Relaxed surfaces of Zn2LiTlS4 (I-4)

Miller indices refer to the conventional cell with roughly a = 5.6 Å, c = 11.0 Å. A slab's termination, or an adsorbate's site, needn't be the most stable one. Unless it was free, the lattice is the bulk crystal's, which may come from another functional.

A (102) slab (6 Li, 24 S, 6 Tl and 12 Zn atoms), relaxed in r2SCAN+rVV10 with the first 16 atoms held:
48
Lattice="5.5558 0 0 0 15.6031 0 0 0 24.3779" pbc="T T F"
S 1.455 0.008 11.1
Zn 2.778 1.923 11.232
Zn 2.778 5.823 11.232
Tl 2.778 9.724 11.232
S 1.271 11.77 11.235
Li 2.778 13.625 11.232
S 1.507 3.874 11.327
S 1.323 7.641 11.267
S 4.233 5.832 13.051
S 4.048 1.99 13.185
Li 0 3.845 13.182
Zn 0 7.746 13.182
Zn 0 11.647 13.182
S 4.101 13.465 13.217
Tl 0 15.547 13.182
S 4.285 9.697 13.277
S 1.396 4.047 7.111
S 1.398 7.85 7.126
S 1.176 0.123 7.217
S 1.285 11.58 7.299
Li 2.589 2.044 7.453
Zn 2.403 5.968 7.742
Zn 2.451 9.657 7.764
Tl 2.43 13.733 7.822
Li 0.066 7.782 9.112
Zn 0.037 0.11 9.238
Tl 0.052 3.91 9.2
S 4.246 9.773 9.157
S 4.091 1.849 9.296
S 4.073 5.971 9.311
Zn 5.55 11.676 9.256
S 4.355 13.675 9.404
S 1.503 11.648 14.987
S 1.335 3.636 15.133
Tl 2.757 5.694 15.13
S 1.327 7.813 15.102
Zn 2.869 1.808 15.245
Zn 2.806 13.631 15.185
S 1.487 15.522 15.237
Li 2.819 9.649 15.254
Zn 5.186 3.714 16.634
Zn 5.231 7.674 16.619
Tl 5.173 11.592 16.657
Li 5.356 15.575 16.955
S 4.063 1.902 17.16
S 4.242 5.732 17.215
S 3.956 13.633 17.188
S 4.118 9.475 17.328

A (102) slab (9 Li, 36 S, 9 Tl and 18 Zn atoms), relaxed in r2SCAN+rVV10 with the first 24 atoms held:
72
Lattice="5.5558 0 0 0 15.6031 0 0 0 30.2284" pbc="T T F"
S 4.233 5.832 13.051
S 4.048 1.99 13.185
Li 0 3.845 13.182
Zn 0 7.746 13.182
Zn 0 11.647 13.182
S 4.101 13.465 13.217
Tl 0 15.547 13.182
S 4.285 9.697 13.277
S 1.455 11.655 15.001
Zn 2.778 1.867 15.133
Tl 2.778 5.768 15.133
S 1.271 7.813 15.135
Li 2.778 9.668 15.133
Zn 2.778 13.569 15.133
S 1.323 3.685 15.167
S 1.507 15.521 15.228
S 4.233 1.875 16.951
Zn 0 3.789 17.083
Zn 0 7.69 17.083
S 4.101 9.508 17.117
Tl 0 11.591 17.083
S 4.048 13.636 17.085
Li 0 15.492 17.083
S 4.285 5.741 17.178
S 1.382 4.045 7.097
S 1.372 7.851 7.112
S 1.154 0.113 7.22
S 1.248 11.579 7.299
Li 2.562 2.035 7.452
Zn 2.377 5.974 7.734
Zn 2.413 9.658 7.776
Tl 2.398 13.72 7.848
Li 0.018 7.793 9.077
Zn 0.007 0.105 9.233
Tl 0.027 3.914 9.174
S 4.196 9.77 9.177
S 4.07 1.854 9.295
S 4.045 5.966 9.306
Zn 5.509 11.662 9.255
S 4.329 13.673 9.422
S 1.444 0.018 11.084
Zn 2.767 1.956 11.231
Zn 2.769 5.811 11.241
S 1.278 7.63 11.228
S 1.258 11.762 11.211
S 1.471 3.88 11.315
Tl 2.745 9.685 11.282
Li 2.774 13.631 11.284
S 1.44 7.705 18.911
Tl 2.774 1.828 19.039
Li 2.736 5.682 18.976
Zn 2.757 9.624 18.997
Zn 2.789 13.521 19.018
S 1.219 3.835 19.067
S 1.317 15.327 19.089
S 1.488 11.574 19.161
S 4.27 13.513 20.845
S 4.077 9.681 20.934
S 4.073 5.5 20.953
Tl 5.492 7.56 20.983
Zn 0.014 15.499 21.047
S 4.233 1.779 21.113
Zn 0.046 3.671 21.129
Li 0.016 11.513 21.127
Zn 2.379 5.584 22.469
Zn 2.426 9.548 22.455
Tl 2.381 13.463 22.506
Li 2.535 1.839 22.819
S 1.256 3.783 23.029
S 1.438 7.604 23.051
S 1.152 15.492 23.057
S 1.327 11.344 23.188
